Relaxed surfaces of NaIn5S8 (R-3m)

Miller indices refer to the conventional cell with roughly a = 7.7 Å, c = 19.1 Å. A slab's termination, or an adsorbate's site, needn't be the most stable one. Unless it was free, the lattice is the bulk crystal's, which may come from another functional.

A (10-11) slab (20 In, 4 Na and 32 S atoms), relaxed in r2SCAN+rVV10 with the first 22 atoms held:
56
Lattice="7.6247 0 0 -0.2068 13.3236 0 0 0 27.41" pbc="T T F"
S 3.601 0.012 12.161
S 1.762 3.141 12.161
S 3.702 6.658 12.15
S 7.31 6.674 12.161
S 5.471 9.803 12.161
S 7.411 13.32 12.15
S 5.656 3.324 12.292
S 1.74 9.986 12.292
Na 3.709 2.18 13.705
In 7.521 2.18 13.705
In 5.563 5.511 13.705
In 3.606 8.842 13.705
Na 7.418 8.842 13.705
In 1.648 12.173 13.705
S 1.762 1.036 15.118
S 5.471 7.698 15.118
S 5.656 1.219 15.249
S 3.816 4.348 15.249
S 1.74 7.881 15.249
S -0.099 11.01 15.249
S 7.425 4.364 15.26
S 3.509 11.026 15.26
Na 5.667 12.304 7.591
S 1.973 1.161 8.954
S 5.702 7.827 8.956
S 0.057 4.515 9.14
S 3.743 11.161 9.202
S 5.724 1.04 9.416
S 3.709 4.495 9.363
S 1.812 7.721 9.355
S 7.403 11.147 9.403
In 5.74 5.651 10.238
In 0.119 2.287 10.251
In 3.829 8.851 10.265
In 1.79 12.359 10.277
In 3.754 2.251 10.455
In -0.13 8.841 10.464
In 1.76 5.524 10.815
In 5.434 12.151 10.984
In 5.486 12.194 16.426
In 1.743 5.497 16.595
In 3.632 2.179 16.946
In 7.374 8.767 16.955
In 7.299 2.168 17.145
In 1.506 11.984 17.133
In 5.389 5.365 17.172
In 3.387 8.732 17.158
S 7.418 6.524 18.048
S 5.406 9.978 17.994
S 3.518 13.195 18.006
S 1.692 3.3 18.056
S 7.179 13.181 18.208
S 3.448 6.504 18.27
S 5.425 3.189 18.455
S 1.533 9.858 18.456
Na 5.252 12.04 19.816

A (10-11) slab (20 In, 4 Na and 32 S atoms), relaxed in r2SCAN+rVV10 with the first 22 atoms held:
56
Lattice="7.7274 0 0 0 13.1465 0 0 0 27.41" pbc="T T F"
S 1.815 3.111 12.161
S 5.913 3.111 12.161
S 3.864 6.566 12.15
S 2.049 9.684 12.161
S 5.679 9.684 12.161
S 0 13.139 12.15
S 0 6.56 12.292
S 3.864 13.134 12.292
In 1.932 1.016 13.705
In 5.796 1.016 13.705
Na 0 4.302 13.705
In 1.932 7.589 13.705
In 5.796 7.589 13.705
Na 3.864 10.875 13.705
S 0 2.044 15.118
S 3.864 8.617 15.118
S 1.815 5.494 15.249
S 5.913 5.494 15.249
S 2.049 12.067 15.249
S 5.679 12.067 15.249
S 3.864 2.039 15.26
S 0 8.612 15.26
Na 0.001 11.142 7.593
S 0 2.294 8.947
S 3.864 8.893 8.964
S 3.864 2.319 9.143
S 0 8.906 9.202
S 1.994 5.467 9.363
S 5.735 5.467 9.363
S 1.864 12.05 9.406
S 5.865 12.05 9.406
In 1.884 1.273 10.255
In 5.844 1.273 10.255
In 2.009 7.783 10.261
In 5.718 7.783 10.261
In 0 4.389 10.439
In 3.864 10.948 10.48
In 3.864 4.304 10.815
In 0 10.856 10.988
In 3.864 4.322 16.422
In 0 10.874 16.595
In 0.001 4.23 16.93
In 3.864 10.789 16.971
In 1.855 7.395 17.149
In 5.872 7.395 17.149
In 1.98 0.758 17.155
In 5.748 0.758 17.155
S 2.001 3.127 18.004
S 5.728 3.127 18.004
S 1.871 9.71 18.047
S 5.857 9.71 18.047
S 3.864 6.271 18.208
S 0 12.858 18.267
S 0 6.285 18.446
S 3.864 12.884 18.463
Na 3.864 4.036 19.817

A (10-11) slab (10 In, 2 Na and 16 S atoms), relaxed in r2SCAN+rVV10 with the first 11 atoms held:
28
Lattice="7.6247 0 0 -3.7089 6.6618 0 0 0 26.6925" pbc="T T F"
S -1.762 5.517 11.971
S -0.108 2.168 12.101
S 3.909 2.184 12.112
S 1.969 5.701 12.101
In 1.818 3.413 12.987
In 5.77 1.09 13.705
In -1.611 5.429 14.423
S 4.023 0.012 15.309
S 5.863 3.141 15.309
S -3.702 6.658 15.298
S 1.969 3.324 15.439
In -1.698 5.48 6.913
S 1.992 0.884 8.842
S 4.112 4.491 8.842
In 2.093 3.251 9.022
S 0.001 4.481 9.004
S 5.541 1.225 9.102
Na 7.606 0.011 10.447
In 3.836 0.02 10.54
In 5.764 3.3 10.54
In 0.103 2.204 16.884
In 2.04 5.5 16.884
Na 3.903 2.188 17.056
In -1.891 5.593 18.293
S 6.079 0.909 18.374
S 0.182 4.375 18.375
S 1.794 1.292 18.634
S 3.66 4.466 18.634

A (0001) slab (20 In, 4 Na and 32 S atoms), relaxed in r2SCAN+rVV10 with the first 22 atoms held:
56
Lattice="7.7274 0 0 0 13.3843 0 0 0 27.1863" pbc="T T F"
S 1.815 3.414 11.948
S 5.913 3.414 11.948
S 0 6.557 11.948
S 2.049 10.106 11.948
S 5.679 10.106 11.948
S 3.864 13.249 11.948
S 0 0 11.992
S 3.864 6.692 11.992
In 3.864 2.231 12.616
In 0 8.923 12.616
Na 0 4.461 13.593
Na 3.864 11.154 13.593
In 0 0 14.57
In 3.864 6.692 14.57
S 3.864 2.231 15.195
S 0 2.366 15.238
S 1.815 5.509 15.238
S 5.913 5.509 15.238
S 0 8.923 15.195
S 3.864 9.058 15.238
S 2.049 12.201 15.238
S 5.679 12.201 15.238
Na 0 13.372 7.186
S 3.864 4.67 8.896
S 2.095 7.723 8.901
S 5.632 7.723 8.901
S 1.808 1.036 8.95
S 5.92 1.036 8.95
S 0 11.292 8.952
S 0 4.445 9.1
S 3.864 11.169 9.093
In 0 8.855 9.247
In 3.864 2.305 9.258
In 1.911 5.584 10.416
In 5.816 5.584 10.416
In 3.864 8.94 10.413
In 0 2.271 10.474
In 1.962 12.236 10.469
In 5.765 12.236 10.469
In 1.901 3.379 16.717
In 5.826 3.379 16.717
In 3.864 13.344 16.713
In 0 6.675 16.773
In 1.952 10.031 16.771
In 5.775 10.031 16.771
In 3.864 6.76 17.939
In 0 13.31 17.928
S 0 4.446 18.093
S 3.864 11.17 18.086
S 2.056 1.195 18.236
S 5.671 1.195 18.236
S 3.864 4.323 18.235
S 1.769 7.892 18.285
S 5.959 7.892 18.285
S 0 10.945 18.291
Na 3.864 2.243 20

A (10-14) slab (15 In, 3 Na and 24 S atoms), relaxed in r2SCAN+rVV10 with the first 22 atoms held:
42
Lattice="7.7274 0 0 0 10.8558 0 0 0 26.255" pbc="T T F"
In 0 4.078 11.054
S 2.049 5.431 11.179
S 5.679 5.431 11.179
In 1.932 8.033 11.222
In 5.796 8.033 11.222
S 1.815 10.635 11.264
S 5.913 10.635 11.264
In 3.864 1.132 11.39
S 3.864 8.015 12.969
Na 3.864 5.355 13.127
S 0 8.101 13.082
In 0 10.783 13.127
S 0 2.61 13.173
S 3.864 2.696 13.286
In 3.864 9.579 14.865
S 1.815 0.076 14.99
S 5.913 0.076 14.99
In 1.932 2.678 15.033
In 5.796 2.678 15.033
S 2.049 5.28 15.076
S 5.679 5.28 15.076
In 0 6.632 15.201
S 6.324 5.676 6.849
S 2.771 5.334 7.308
In 0.589 6.167 8.057
In 4.825 6.132 8.678
S 0.304 2.994 8.923
Na 7.675 0.229 9.198
In 2.621 3.702 9.203
S 4.501 2.299 9.327
S 0.124 8.153 9.412
S 3.963 8.257 9.446
S 3.963 2.454 16.809
S 0.124 2.557 16.843
S 4.501 8.412 16.928
In 2.621 7.008 17.052
Na 7.675 10.481 17.057
S 0.304 7.717 17.332
In 4.825 4.579 17.577
In 0.589 4.544 18.198
S 2.771 5.377 18.947
S 6.324 5.035 19.406
